Relaxed structures from a DFT study of HCHO adsorbed on Sc/Si-terminated ScSi(010) (axes c < a < b)

They can include metastable forms and reference structures, such as a clean host or a free molecule. Learned potentials proposed many of the starting structures, and made any amorphous part.

A slab (CH2OSc32Si32), relaxed in rev-vdW-DF2 with the first 32 atoms held:
68
Lattice="10.8048 0 0 -0.896 10.7675 0 0 0 25" pbc="T T F"
Sc 0.619 0.673 6
Sc 6.022 0.673 6
Sc 3.096 3.365 6
Sc 8.499 3.365 6
Sc 0.171 6.057 6
Sc 5.574 6.057 6
Sc 2.648 8.749 6
Sc 8.051 8.749 6
Si 3.321 0.673 6.562
Si 8.723 0.673 6.562
Si 0.395 3.365 6.562
Si 5.798 3.365 6.562
Si 2.873 6.057 6.562
Si 8.275 6.057 6.562
Si -0.053 8.749 6.562
Si 5.35 8.749 6.562
Si 4.559 2.019 8.182
Si 9.961 2.019 8.182
Si 1.634 4.711 8.182
Si 7.036 4.711 8.182
Si 4.111 7.403 8.182
Si 9.514 7.403 8.182
Si 1.186 10.095 8.182
Si 6.588 10.095 8.182
Sc 1.858 2.019 8.744
Sc 7.26 2.019 8.744
Sc 4.335 4.711 8.744
Sc 9.738 4.711 8.744
Sc 1.41 7.403 8.744
Sc 6.812 7.403 8.744
Sc 3.887 10.095 8.744
Sc 9.289 10.095 8.744
Sc 4.545 2.031 10.923
Sc 1.634 4.711 10.938
Sc 7.038 4.714 10.934
Sc 9.527 7.39 10.923
Sc 1.189 10.096 10.934
Sc 6.591 10.098 10.942
Sc 9.95 2.006 10.959
Sc 4.12 7.413 10.95
Si 1.841 2.018 11.505
Si 7.256 2.025 11.496
Si 4.337 4.731 11.503
Si 9.738 4.694 11.505
Si 1.43 7.406 11.503
Si 6.817 7.399 11.496
Si 3.883 10.099 11.496
Si 9.296 10.091 11.496
Si 5.968 0.724 13.064
Si 8.106 8.699 13.065
Si 0.592 0.665 13.172
Si 8.493 3.337 13.172
Si 3.086 3.378 13.16
Si 0.185 6.047 13.16
Si 5.58 6.096 13.158
Si 2.687 8.759 13.158
Sc 3.303 0.688 13.58
Sc 0.389 3.358 13.598
Sc 5.783 3.389 13.572
Sc 8.291 6.04 13.58
Sc 2.883 6.068 13.598
Sc -0.028 8.736 13.572
Sc 8.601 0.54 13.746
Sc 5.513 8.926 13.923
C 6.724 10.242 15.476
H 7.325 0.509 15.822
O 5.824 9.265 15.83
H 7.779 10.033 15.823

A slab (CH2OSc32Si32), relaxed in rev-vdW-DF2 with the first 32 atoms held:
68
Lattice="10.8048 0 0 -0.896 10.7675 0 0 0 25" pbc="T T F"
Sc 0.619 0.673 6
Sc 6.022 0.673 6
Sc 3.096 3.365 6
Sc 8.499 3.365 6
Sc 0.171 6.057 6
Sc 5.574 6.057 6
Sc 2.648 8.749 6
Sc 8.051 8.749 6
Si 3.321 0.673 6.562
Si 8.723 0.673 6.562
Si 0.395 3.365 6.562
Si 5.798 3.365 6.562
Si 2.873 6.057 6.562
Si 8.275 6.057 6.562
Si -0.053 8.749 6.562
Si 5.35 8.749 6.562
Si 4.559 2.019 8.182
Si 9.961 2.019 8.182
Si 1.634 4.711 8.182
Si 7.036 4.711 8.182
Si 4.111 7.403 8.182
Si 9.514 7.403 8.182
Si 1.186 10.095 8.182
Si 6.588 10.095 8.182
Sc 1.858 2.019 8.744
Sc 7.26 2.019 8.744
Sc 4.335 4.711 8.744
Sc 9.738 4.711 8.744
Sc 1.41 7.403 8.744
Sc 6.812 7.403 8.744
Sc 3.887 10.095 8.744
Sc 9.289 10.095 8.744
Sc 4.542 2.033 10.921
Sc 1.633 4.709 10.939
Sc 7.034 4.71 10.934
Sc 9.529 7.387 10.921
Sc 1.185 10.092 10.934
Sc 9.949 2.005 10.954
Sc 4.122 7.415 10.957
Sc 6.589 10.095 10.951
Si 1.835 2.014 11.506
Si 7.255 2.027 11.489
Si 4.333 4.73 11.506
Si 9.734 4.687 11.506
Si 1.429 7.403 11.506
Si 6.814 7.394 11.493
Si 3.878 10.096 11.493
Si 9.298 10.09 11.489
Si 5.951 0.741 13.045
Si 8.124 8.684 13.045
Si 0.572 0.66 13.163
Si 8.49 3.317 13.163
Si 3.079 3.377 13.161
Si 0.184 6.04 13.161
Si 5.58 6.098 13.174
Si 2.689 8.759 13.174
Sc 3.289 0.687 13.572
Sc 0.379 3.348 13.603
Sc 5.779 3.388 13.576
Sc 8.291 6.027 13.572
Sc 2.882 6.067 13.599
Sc -0.028 8.732 13.576
Sc 5.513 8.926 13.832
Sc 8.539 0.473 13.911
O 6.39 9.879 15.289
C 7.195 10.758 16.042
H 7.479 0.668 16.662
H 7.922 10.209 16.665

A slab (CH2OSc32Si32), relaxed in rev-vdW-DF2 with the first 32 atoms held:
68
Lattice="10.8048 0 0 -0.896 10.7675 0 0 0 25" pbc="T T F"
Sc 0.619 0.673 6
Sc 6.022 0.673 6
Sc 3.096 3.365 6
Sc 8.499 3.365 6
Sc 0.171 6.057 6
Sc 5.574 6.057 6
Sc 2.648 8.749 6
Sc 8.051 8.749 6
Si 3.321 0.673 6.562
Si 8.723 0.673 6.562
Si 0.395 3.365 6.562
Si 5.798 3.365 6.562
Si 2.873 6.057 6.562
Si 8.275 6.057 6.562
Si -0.053 8.749 6.562
Si 5.35 8.749 6.562
Si 4.559 2.019 8.182
Si 9.961 2.019 8.182
Si 1.634 4.711 8.182
Si 7.036 4.711 8.182
Si 4.111 7.403 8.182
Si 9.514 7.403 8.182
Si 1.186 10.095 8.182
Si 6.588 10.095 8.182
Sc 1.858 2.019 8.744
Sc 7.26 2.019 8.744
Sc 4.335 4.711 8.744
Sc 9.738 4.711 8.744
Sc 1.41 7.403 8.744
Sc 6.812 7.403 8.744
Sc 3.887 10.095 8.744
Sc 9.289 10.095 8.744
Sc 4.563 2.036 10.938
Sc 9.948 2 10.931
Sc 1.651 4.725 10.932
Sc 7.077 4.71 10.941
Sc 4.109 7.439 10.935
Sc 9.517 7.362 10.941
Sc 1.169 10.089 10.937
Sc 6.551 10.094 10.935
Si 4.362 4.74 11.449
Si 9.262 10.065 11.448
Si 1.852 2.024 11.495
Si 7.257 2.019 11.514
Si 9.773 4.678 11.547
Si 1.409 7.405 11.514
Si 6.814 7.401 11.485
Si 3.858 10.121 11.536
Si 0.542 0.599 13.052
Si 3.163 3.448 13.054
Si 5.582 6.064 13.143
Si 8.044 8.739 13.143
Si 5.983 0.685 13.176
Si 8.528 3.35 13.195
Si 0.188 6.029 13.196
Si 2.634 8.785 13.175
Sc 8.701 0.65 13.573
Sc 5.805 3.382 13.579
Sc 2.893 6.081 13.573
Sc 8.271 6.06 13.585
Sc -0.069 8.74 13.58
Sc 5.359 8.74 13.581
Sc 0.513 3.254 13.728
Sc 3.158 0.82 13.829
C 1.721 2.141 15.311
H 0.666 1.854 15.616
H 1.922 3.211 15.633
O 2.667 1.259 15.707

A slab (CH2OSc32Si32), relaxed in rev-vdW-DF2 with the first 32 atoms held:
68
Lattice="10.8048 0 0 -0.896 10.7675 0 0 0 25" pbc="T T F"
Sc 0.619 0.673 6
Sc 6.022 0.673 6
Sc 3.096 3.365 6
Sc 8.499 3.365 6
Sc 0.171 6.057 6
Sc 5.574 6.057 6
Sc 2.648 8.749 6
Sc 8.051 8.749 6
Si 3.321 0.673 6.562
Si 8.723 0.673 6.562
Si 0.395 3.365 6.562
Si 5.798 3.365 6.562
Si 2.873 6.057 6.562
Si 8.275 6.057 6.562
Si -0.053 8.749 6.562
Si 5.35 8.749 6.562
Si 4.559 2.019 8.182
Si 9.961 2.019 8.182
Si 1.634 4.711 8.182
Si 7.036 4.711 8.182
Si 4.111 7.403 8.182
Si 9.514 7.403 8.182
Si 1.186 10.095 8.182
Si 6.588 10.095 8.182
Sc 1.858 2.019 8.744
Sc 7.26 2.019 8.744
Sc 4.335 4.711 8.744
Sc 9.738 4.711 8.744
Sc 1.41 7.403 8.744
Sc 6.812 7.403 8.744
Sc 3.887 10.095 8.744
Sc 9.289 10.095 8.744
Sc 4.519 2.019 10.938
Sc 9.945 2.009 10.932
Sc 1.643 4.729 10.932
Sc 7.025 4.694 10.935
Sc 4.154 7.402 10.94
Sc 9.53 7.416 10.935
Sc 1.183 10.135 10.938
Sc 6.594 10.053 10.94
Si 7.23 1.983 11.438
Si 1.444 7.437 11.438
Si 1.826 2.049 11.54
Si 4.334 4.711 11.516
Si 9.735 4.714 11.511
Si 6.846 7.372 11.545
Si 3.888 10.094 11.486
Si 9.29 10.096 11.516
Si 8.412 3.269 13.039
Si 0.26 6.153 13.038
Si 6.015 0.665 13.142
Si 2.656 8.757 13.143
Si 0.602 0.717 13.183
Si 3.052 3.38 13.183
Si 5.611 6.042 13.192
Si 8.069 8.713 13.192
Sc 3.327 0.668 13.582
Sc 8.708 0.658 13.577
Sc 5.775 3.344 13.575
Sc 2.886 6.074 13.578
Sc -0.033 8.774 13.575
Sc 5.344 8.754 13.585
Sc 0.225 3.524 13.828
Sc 8.432 5.914 13.785
O 9.441 4.988 15.176
C 10.328 4.176 15.894
H 9.788 3.44 16.514
H 0.208 4.777 16.517
